Relaxed structures from a DFT study of CH3CCHC adsorbed on Sc/Si-terminated ScSi(010) (axes c < a < b)

They can include metastable forms and reference structures, such as a clean host or a free molecule. Learned potentials proposed many of the starting structures, and made any amorphous part.

A slab (C4H4Sc32Si32), relaxed in rev-vdW-DF2 with the first 32 atoms held:
72
Lattice="10.8048 0 0 -0.896 10.7675 0 0 0 25" pbc="T T F"
Sc 0.619 0.673 6
Sc 6.022 0.673 6
Sc 3.096 3.365 6
Sc 8.499 3.365 6
Sc 0.171 6.057 6
Sc 5.574 6.057 6
Sc 2.648 8.749 6
Sc 8.051 8.749 6
Si 3.321 0.673 6.562
Si 8.723 0.673 6.562
Si 0.395 3.365 6.562
Si 5.798 3.365 6.562
Si 2.873 6.057 6.562
Si 8.275 6.057 6.562
Si -0.053 8.749 6.562
Si 5.35 8.749 6.562
Si 4.559 2.019 8.182
Si 9.961 2.019 8.182
Si 1.634 4.711 8.182
Si 7.036 4.711 8.182
Si 4.111 7.403 8.182
Si 9.514 7.403 8.182
Si 1.186 10.095 8.182
Si 6.588 10.095 8.182
Sc 1.858 2.019 8.744
Sc 7.26 2.019 8.744
Sc 4.335 4.711 8.744
Sc 9.738 4.711 8.744
Sc 1.41 7.403 8.744
Sc 6.812 7.403 8.744
Sc 3.887 10.095 8.744
Sc 9.289 10.095 8.744
Sc 4.556 2.047 10.942
Sc 9.966 2.015 10.943
Sc 1.642 4.694 10.95
Sc 7.041 4.707 10.934
Sc 4.127 7.388 10.931
Sc 9.486 7.404 10.942
Sc 1.165 10.114 10.907
Sc 6.605 10.088 10.95
Si 1.354 7.367 11.446
Si 3.917 10.154 11.446
Si 1.866 2.031 11.524
Si 7.258 2.01 11.501
Si 4.332 4.709 11.517
Si 9.746 4.713 11.501
Si 6.814 7.407 11.517
Si 9.278 10.085 11.524
Si 2.634 8.762 12.802
Si 0.593 0.697 13.134
Si 5.626 6.009 13.098
Si 6.016 0.653 13.172
Si 3.104 3.383 13.208
Si 8.506 3.359 13.168
Si 0.191 6.064 13.172
Si 8.034 8.739 13.209
Sc 8.71 0.671 13.6
Sc 5.812 3.347 13.593
Sc 0.396 3.378 13.6
Sc 8.294 6.045 13.593
Sc 3.266 0.531 13.668
Sc 2.976 6.234 13.741
Sc 5.181 8.631 13.741
Sc 0.085 8.816 13.668
C 2.17 9.191 14.594
C 3.927 7.573 15.414
C 2.914 8.502 15.623
H 4.534 5.828 16.593
C 4.621 6.93 16.601
H 5.708 7.131 16.615
H 2.632 8.755 16.669
H 4.209 7.286 17.565

A slab (C4H4Sc32Si32), relaxed in rev-vdW-DF2 with the first 32 atoms held:
72
Lattice="10.8048 0 0 -0.896 10.7675 0 0 0 25" pbc="T T F"
Sc 0.619 0.673 6
Sc 6.022 0.673 6
Sc 3.096 3.365 6
Sc 8.499 3.365 6
Sc 0.171 6.057 6
Sc 5.574 6.057 6
Sc 2.648 8.749 6
Sc 8.051 8.749 6
Si 3.321 0.673 6.562
Si 8.723 0.673 6.562
Si 0.395 3.365 6.562
Si 5.798 3.365 6.562
Si 2.873 6.057 6.562
Si 8.275 6.057 6.562
Si -0.053 8.749 6.562
Si 5.35 8.749 6.562
Si 4.559 2.019 8.182
Si 9.961 2.019 8.182
Si 1.634 4.711 8.182
Si 7.036 4.711 8.182
Si 4.111 7.403 8.182
Si 9.514 7.403 8.182
Si 1.186 10.095 8.182
Si 6.588 10.095 8.182
Sc 1.858 2.019 8.744
Sc 7.26 2.019 8.744
Sc 4.335 4.711 8.744
Sc 9.738 4.711 8.744
Sc 1.41 7.403 8.744
Sc 6.812 7.403 8.744
Sc 3.887 10.095 8.744
Sc 9.289 10.095 8.744
Sc 4.538 2.038 10.907
Sc 9.979 2.013 10.95
Sc 1.638 4.707 10.943
Sc 7.033 4.739 10.942
Sc 4.119 7.386 10.95
Sc 9.518 7.399 10.934
Sc 1.158 10.096 10.942
Sc 6.604 10.081 10.931
Si 7.291 2.078 11.446
Si 3.831 10.059 11.445
Si 1.847 2.01 11.524
Si 4.344 4.723 11.524
Si 9.736 4.702 11.501
Si 1.418 7.405 11.501
Si 6.809 7.401 11.518
Si 9.291 10.099 11.517
Si 6.007 0.686 12.802
Si 3.07 3.389 13.134
Si 8.103 8.7 13.098
Si 0.602 0.664 13.209
Si 8.493 3.345 13.172
Si 0.178 6.05 13.168
Si 5.582 6.075 13.209
Si 2.668 8.756 13.172
Sc 0.382 3.363 13.6
Sc 8.289 6.039 13.593
Sc 2.873 6.07 13.6
Sc -0.034 8.736 13.593
Sc 8.555 0.555 13.741
Sc 3.458 0.74 13.668
Sc 5.742 3.223 13.668
Sc 5.453 8.926 13.741
C 5.542 1.114 14.594
C 6.404 10.265 15.414
C 6.29 0.431 15.624
H 6.978 8.527 16.621
C 7.101 9.626 16.602
H 8.194 9.791 16.589
H 6.015 0.69 16.669
H 6.72 10.015 17.565

A slab (C4H4Sc32Si32), relaxed in rev-vdW-DF2 with the first 32 atoms held:
72
Lattice="10.8048 0 0 -0.896 10.7675 0 0 0 25" pbc="T T F"
Sc 0.619 0.673 6
Sc 6.022 0.673 6
Sc 3.096 3.365 6
Sc 8.499 3.365 6
Sc 0.171 6.057 6
Sc 5.574 6.057 6
Sc 2.648 8.749 6
Sc 8.051 8.749 6
Si 3.321 0.673 6.562
Si 8.723 0.673 6.562
Si 0.395 3.365 6.562
Si 5.798 3.365 6.562
Si 2.873 6.057 6.562
Si 8.275 6.057 6.562
Si -0.053 8.749 6.562
Si 5.35 8.749 6.562
Si 4.559 2.019 8.182
Si 9.961 2.019 8.182
Si 1.634 4.711 8.182
Si 7.036 4.711 8.182
Si 4.111 7.403 8.182
Si 9.514 7.403 8.182
Si 1.186 10.095 8.182
Si 6.588 10.095 8.182
Sc 1.858 2.019 8.744
Sc 7.26 2.019 8.744
Sc 4.335 4.711 8.744
Sc 9.738 4.711 8.744
Sc 1.41 7.403 8.744
Sc 6.812 7.403 8.744
Sc 3.887 10.095 8.744
Sc 9.289 10.095 8.744
Sc 4.537 2.016 10.949
Sc 9.983 2.016 10.931
Sc 1.673 4.713 10.94
Sc 7.035 4.72 10.908
Sc 4.122 7.381 10.937
Sc 9.514 7.445 10.936
Sc 1.161 10.108 10.941
Sc 6.577 10.077 10.94
Si 9.772 4.768 11.444
Si 1.856 2.034 11.532
Si 7.214 2 11.491
Si 4.355 4.689 11.531
Si 1.416 7.413 11.479
Si 6.821 7.4 11.517
Si 3.874 10.094 11.471
Si 9.274 10.114 11.53
Si 8.562 3.362 12.893
Si 5.965 0.631 13.128
Si 5.589 6.037 13.139
Si 0.2 6.086 13.127
Si 2.646 8.751 13.145
Si 0.608 0.691 13.192
Si 3.139 3.364 13.211
Si 8.05 8.749 13.185
Sc 3.321 0.665 13.591
Sc 0.376 3.407 13.617
Sc 2.883 6.07 13.58
Sc 5.334 8.739 13.573
Sc -0.047 8.756 13.584
Sc 8.643 0.708 13.695
Sc 8.287 5.96 13.659
Sc 6.049 3.344 13.775
C 8.184 4.027 14.636
C 7.513 1.717 15.393
C 7.745 3.078 15.617
H 6.181 0.169 16.157
C 6.92 0.905 16.526
H 7.496 3.501 16.614
H 7.699 0.321 17.052
H 6.414 1.525 17.293

A slab (C4H4Sc32Si32), relaxed in rev-vdW-DF2 with the first 32 atoms held:
72
Lattice="10.8048 0 0 -0.896 10.7675 0 0 0 25" pbc="T T F"
Sc 0.619 0.673 6
Sc 6.022 0.673 6
Sc 3.096 3.365 6
Sc 8.499 3.365 6
Sc 0.171 6.057 6
Sc 5.574 6.057 6
Sc 2.648 8.749 6
Sc 8.051 8.749 6
Si 3.321 0.673 6.562
Si 8.723 0.673 6.562
Si 0.395 3.365 6.562
Si 5.798 3.365 6.562
Si 2.873 6.057 6.562
Si 8.275 6.057 6.562
Si -0.053 8.749 6.562
Si 5.35 8.749 6.562
Si 4.559 2.019 8.182
Si 9.961 2.019 8.182
Si 1.634 4.711 8.182
Si 7.036 4.711 8.182
Si 4.111 7.403 8.182
Si 9.514 7.403 8.182
Si 1.186 10.095 8.182
Si 6.588 10.095 8.182
Sc 1.858 2.019 8.744
Sc 7.26 2.019 8.744
Sc 4.335 4.711 8.744
Sc 9.738 4.711 8.744
Sc 1.41 7.403 8.744
Sc 6.812 7.403 8.744
Sc 3.887 10.095 8.744
Sc 9.289 10.095 8.744
Sc 4.555 2.023 10.943
Sc 9.965 1.991 10.942
Sc 1.655 4.691 10.907
Sc 7.019 4.717 10.95
Sc 4.139 7.401 10.942
Sc 9.498 7.417 10.931
Sc 1.178 10.111 10.95
Sc 6.584 10.099 10.934
Si 9.707 4.652 11.445
Si 1.466 7.438 11.446
Si 1.849 2.007 11.524
Si 7.262 2.028 11.501
Si 4.346 4.72 11.524
Si 6.811 7.399 11.517
Si 3.879 10.092 11.501
Si 9.293 10.097 11.518
Si 0.186 6.043 12.802
Si 3.123 3.341 13.134
Si 7.998 8.797 13.099
Si 0.612 0.655 13.209
Si 6.015 0.679 13.168
Si 8.505 3.385 13.172
Si 5.591 6.066 13.208
Si 2.629 8.741 13.172
Sc 3.32 0.66 13.6
Sc 8.709 0.691 13.593
Sc 5.81 3.367 13.6
Sc 5.331 8.76 13.593
Sc 0.451 3.507 13.668
Sc 2.736 5.99 13.668
Sc 8.441 6.174 13.74
Sc -0.156 8.57 13.742
C 0.653 5.617 14.594
C 9.696 7.23 15.414
C -0.093 6.303 15.624
H 7.917 7.638 16.628
C 8.998 7.869 16.601
H 9.054 8.973 16.578
H 0.19 6.053 16.669
H 9.429 7.537 17.564

A slab (C4H4Sc32Si32), relaxed in rev-vdW-DF2 with the first 32 atoms held:
72
Lattice="10.8048 0 0 -0.896 10.7675 0 0 0 25" pbc="T T F"
Sc 0.619 0.673 6
Sc 6.022 0.673 6
Sc 3.096 3.365 6
Sc 8.499 3.365 6
Sc 0.171 6.057 6
Sc 5.574 6.057 6
Sc 2.648 8.749 6
Sc 8.051 8.749 6
Si 3.321 0.673 6.562
Si 8.723 0.673 6.562
Si 0.395 3.365 6.562
Si 5.798 3.365 6.562
Si 2.873 6.057 6.562
Si 8.275 6.057 6.562
Si -0.053 8.749 6.562
Si 5.35 8.749 6.562
Si 4.559 2.019 8.182
Si 9.961 2.019 8.182
Si 1.634 4.711 8.182
Si 7.036 4.711 8.182
Si 4.111 7.403 8.182
Si 9.514 7.403 8.182
Si 1.186 10.095 8.182
Si 6.588 10.095 8.182
Sc 1.858 2.019 8.744
Sc 7.26 2.019 8.744
Sc 4.335 4.711 8.744
Sc 9.738 4.711 8.744
Sc 1.41 7.403 8.744
Sc 6.812 7.403 8.744
Sc 3.887 10.095 8.744
Sc 9.289 10.095 8.744
Sc 4.523 2.046 10.947
Sc 1.668 4.694 10.896
Sc 4.176 7.411 10.943
Sc 9.494 7.435 10.897
Sc 6.618 10.061 10.947
Sc 1.189 10.16 10.943
Sc 9.954 1.974 10.953
Sc 6.992 4.699 10.953
Si 9.668 4.635 11.441
Si 1.488 7.487 11.404
Si 7.25 2.007 11.464
Si 3.907 10.116 11.469
Si 1.83 2.048 11.572
Si 4.325 4.74 11.563
Si 6.844 7.377 11.572
Si 9.319 10.087 11.563
Si 0.183 6.069 12.679
Si 6.023 0.674 13.142
Si 8.44 3.3 13.138
Si 2.69 8.794 13.116
Si 0.619 0.695 13.243
Si 3.064 3.413 13.213
Si 5.596 6.058 13.243
Si 8.101 8.72 13.214
Sc 3.335 0.688 13.595
Sc 8.711 0.677 13.595
Sc 5.803 3.353 13.595
Sc 5.364 8.764 13.596
Sc 0.301 3.635 13.744
Sc 8.552 5.985 13.743
Sc 2.696 6.131 13.659
Sc 0.036 8.58 13.659
C 0.385 6.286 14.509
C 9.559 4.52 15.273
C -0.309 5.536 15.518
H 8.186 3.031 16.046
C 8.891 3.798 16.421
H -0.068 5.799 16.569
H 9.611 3.276 17.077
H 8.308 4.476 17.071
